Relaxed structures from a DFT study of gaseous PHCl; name: chlorohydridophosphorus

They can include metastable forms and fragments. An ion may have rearranged or come apart. Learned potentials proposed many of the starting structures.

The neutral form of PHCl (1 Cl, 1 H and 1 P atoms, doublet), relaxed in ωB97X-D3(BJ):
3
pbc="F F F"
P -0.689 0.308 -0.237
H -0.62 -0.988 0.342
Cl 1.309 0.68 -0.105

The cation of PHCl (1 Cl, 1 H and 1 P atoms, charge +1, singlet), relaxed in ωB97X-D3(BJ):
3
pbc="F F F"
P -0.642 0.32 -0.217
H -0.604 -0.982 0.363
Cl 1.246 0.662 -0.146

The anion of PHCl (1 Cl, 1 H and 1 P atoms, charge -1, singlet), relaxed in ωB97X-D3(BJ):
3
pbc="F F F"
P -0.804 0.212 -0.156
H -0.471 -1.072 0.37
Cl 1.275 0.86 -0.214
